Relaxed structures: Ca2Zn3In

Films of Ca2Zn3In with (010) faces were cut to different thicknesses. Each has the bulk's composition, and bare surfaces. Indices refer to the conventional cell of the ordered crystal (Cm). The in-plane lattice was held at the bulk's, and all atoms relaxed.

Ca2Zn3In (Cm), relaxed in PBEsol:
{"group": "Cm", "cell": {"a": 10.575, "b": 4.544, "c": 7.314, "beta": 132.38}, "sites": [["Ca", "2a", 0.4034, 0.5, 0.3995], ["Ca", "2a", 0.4996, 0.5, 0.0003], ["In", "2a", 0.2892, 0, 0.5953], ["Zn", "2a", 0.102, 0.5, 0.4019], ["Zn", "2a", 0.1277, 0.5, 0.8113], ["Zn", "2a", 0.2879, 0, 0.9839]]}

Ca2Zn3In (Cm), relaxed in r2SCAN+D3(BJ)-ATM:
{"group": "Cm", "cell": {"a": 10.629, "b": 4.555, "c": 7.355, "beta": 132.47}, "sites": [["Ca", "2a", 0.4049, 0.5, 0.401], ["Ca", "2a", 0.4986, 0.5, 0.9991], ["In", "2a", 0.2887, 0, 0.5942], ["Zn", "2a", 0.1025, 0.5, 0.4005], ["Zn", "2a", 0.1275, 0.5, 0.8141], ["Zn", "2a", 0.2876, 0, 0.9833]]}

The (010) surface of Ca2Zn3In (Cm), 4.5 Å film, relaxed in r2SCAN:
12
Lattice="7.885 0.009 0 -0.167 7.4067 0 0 0 15.2719" pbc="T T F"
In 6.241 1.422 6.329
Ca 3.006 0.061 6.475
Ca 3.927 3.728 6.513
Zn 0.69 5.043 6.648
Zn 6.182 5.994 6.563
Zn 0.901 2.423 6.683
Zn 4.716 1.344 8.624
Zn 4.76 6.131 8.589
Zn 2.323 2.286 8.709
Ca 0.068 0.02 8.759
Ca 6.865 3.769 8.797
In 2.215 5.121 8.943

The (010) surface of Ca2Zn3In (Cm), 4.5 Å film, relaxed in PBEsol:
12
Lattice="7.8141 0.0002 0 -0.1737 7.3118 0 0 0 15.2719" pbc="T T F"
In 6.179 1.404 6.318
Ca 2.98 0.055 6.495
Ca 3.878 3.679 6.529
Zn 6.121 5.903 6.549
Zn 0.687 4.98 6.64
Zn 0.892 2.388 6.68
Zn 4.681 1.324 8.632
Zn 4.712 6.044 8.592
Ca 0.058 0.023 8.743
Zn 2.301 2.247 8.723
Ca 6.801 3.711 8.777
In 2.185 5.06 8.954

The (010) surface of Ca2Zn3In (Cm), 4.5 Å film, relaxed in r2SCAN+D3(BJ)-ATM:
12
Lattice="7.8426 0.0034 0 -0.1713 7.3529 0 0 0 15.2719" pbc="T T F"
In 6.205 1.41 6.316
Ca 2.988 0.057 6.458
Ca 3.899 3.702 6.504
Zn 0.685 5 6.644
Zn 6.149 5.947 6.56
Zn 0.895 2.404 6.682
Zn 4.692 1.326 8.628
Zn 4.731 6.082 8.589
Zn 2.313 2.269 8.712
Ca 0.063 0.024 8.768
Ca 6.823 3.735 8.814
In 2.198 5.085 8.956

The (010) surface of Ca2Zn3In (Cm), 6.8 Å film, relaxed in r2SCAN:
18
Lattice="7.885 0.009 0 -0.167 7.4067 0 0 0 17.5438" pbc="T T F"
In 6.274 1.416 6.198
Ca 3.939 3.708 6.419
Ca 3.214 0.043 6.505
Zn 0.468 5.059 6.524
Zn 6.026 6.098 6.517
Zn 0.933 2.438 6.768
Ca 0.034 0.054 8.772
Zn 4.919 1.352 8.772
Zn 2.498 2.195 8.772
Ca 6.786 3.721 8.772
In 2.146 5.045 8.772
Zn 4.746 6.123 8.772
Zn 0.933 2.438 10.776
Ca 3.214 0.043 11.039
Zn 0.468 5.059 11.02
Zn 6.026 6.098 11.027
Ca 3.939 3.708 11.125
In 6.274 1.416 11.346

The (010) surface of Ca2Zn3In (Cm), 6.8 Å film, relaxed in PBEsol:
18
Lattice="7.8141 0.0002 0 -0.1737 7.3118 0 0 0 17.5438" pbc="T T F"
In 6.222 1.404 6.216
Ca 3.904 3.656 6.447
Ca 3.169 0.031 6.521
Zn 0.457 5.001 6.521
Zn 5.954 6.013 6.527
Zn 0.931 2.409 6.78
Ca 0.043 0.053 8.772
Zn 4.884 1.325 8.772
Zn 2.483 2.145 8.772
Ca 6.728 3.676 8.772
In 2.115 4.967 8.772
Zn 4.686 6.03 8.772
Zn 0.931 2.409 10.764
Ca 3.169 0.031 11.023
Zn 0.457 5.001 11.023
Zn 5.954 6.013 11.017
Ca 3.904 3.656 11.097
In 6.222 1.404 11.327

The (010) surface of Ca2Zn3In (Cm), 6.8 Å film, relaxed in r2SCAN+D3(BJ)-ATM:
18
Lattice="7.8426 0.0034 0 -0.1713 7.3529 0 0 0 17.5438" pbc="T T F"
In 6.245 1.413 6.204
Ca 3.914 3.682 6.417
Ca 3.185 0.037 6.504
Zn 0.462 5.021 6.522
Zn 5.989 6.051 6.528
Zn 0.936 2.421 6.776
Ca 0.039 0.051 8.772
Zn 4.897 1.332 8.772
Zn 2.493 2.167 8.772
Ca 6.743 3.694 8.772
In 2.126 4.999 8.772
Zn 4.706 6.067 8.772
Zn 0.936 2.421 10.768
Ca 3.185 0.037 11.04
Zn 0.462 5.021 11.022
Zn 5.989 6.051 11.016
Ca 3.914 3.682 11.127
In 6.245 1.413 11.34

The (010) surface of Ca2Zn3In (Cm), 9.1 Å film, relaxed in r2SCAN:
24
Lattice="7.885 0.009 0 -0.167 7.4067 0 0 0 19.8158" pbc="T T F"
In 6.236 1.37 6.295
Zn 0.539 4.968 6.434
Ca 3.143 0.085 6.532
Ca 3.918 3.688 6.457
Zn 0.889 2.419 6.632
Zn 6.139 6.061 6.593
Zn 4.789 1.43 8.73
In 2.162 5.133 8.67
Ca 0.026 0.049 8.818
Zn 2.298 2.285 8.754
Ca 6.963 3.74 8.845
Zn 4.79 6.113 8.758
Ca 3.104 0.032 10.971
Ca 3.885 3.757 10.998
In 6.188 1.434 11.146
Zn 0.931 2.405 11.057
Zn 0.763 5.129 11.086
Zn 6.157 5.993 11.061
Zn 2.28 2.354 13.223
Zn 4.748 6.126 13.184
Ca 7.002 3.793 13.283
Zn 4.565 1.269 13.382
Ca -0.108 7.386 13.359
In 2.21 5.069 13.52

The (010) surface of Ca2Zn3In (Cm), 9.1 Å film, relaxed in PBEsol:
24
Lattice="7.8141 0.0002 0 -0.1737 7.3118 0 0 0 19.8158" pbc="T T F"
In 6.183 1.37 6.297
Zn 0.543 4.921 6.438
Ca 3.111 0.067 6.545
Ca 3.864 3.643 6.475
Zn 0.896 2.382 6.64
Zn 6.062 5.967 6.596
Zn 4.742 1.407 8.729
In 2.135 5.062 8.698
Ca 0.028 0.042 8.811
Zn 2.275 2.238 8.77
Ca 6.893 3.688 8.837
Zn 4.742 6.029 8.782
Ca 3.073 0.032 10.978
Zn 0.921 2.373 11.033
Ca 3.848 3.698 11.004
Zn 6.096 5.894 11.046
In 6.129 1.407 11.118
Zn 0.748 5.063 11.087
Zn 2.242 2.311 13.22
Zn 4.716 6.038 13.176
Ca 6.931 3.723 13.27
Ca -0.13 7.299 13.341
Zn 4.537 1.265 13.378
In 2.189 5.026 13.519

The (010) surface of Ca2Zn3In (Cm), 9.1 Å film, relaxed in r2SCAN+D3(BJ)-ATM:
24
Lattice="7.8426 0.0034 0 -0.1713 7.3529 0 0 0 19.8158" pbc="T T F"
In 6.2 1.36 6.294
Zn 0.549 4.937 6.432
Ca 3.116 0.077 6.524
Ca 3.884 3.664 6.45
Zn 0.888 2.402 6.634
Zn 6.105 6.007 6.596
Zn 4.759 1.416 8.729
In 2.146 5.095 8.684
Ca 0.029 0.048 8.816
Zn 2.284 2.263 8.763
Ca 6.921 3.709 8.843
Zn 4.761 6.063 8.764
Ca 3.085 0.031 10.973
Ca 3.865 3.726 10.999
In 6.153 1.42 11.132
Zn 0.926 2.385 11.052
Zn 0.752 5.09 11.087
Zn 6.119 5.941 11.053
Zn 2.269 2.329 13.22
Zn 4.724 6.08 13.182
Ca 6.952 3.755 13.291
Zn 4.556 1.262 13.384
Ca -0.123 7.339 13.366
In 2.193 5.035 13.521
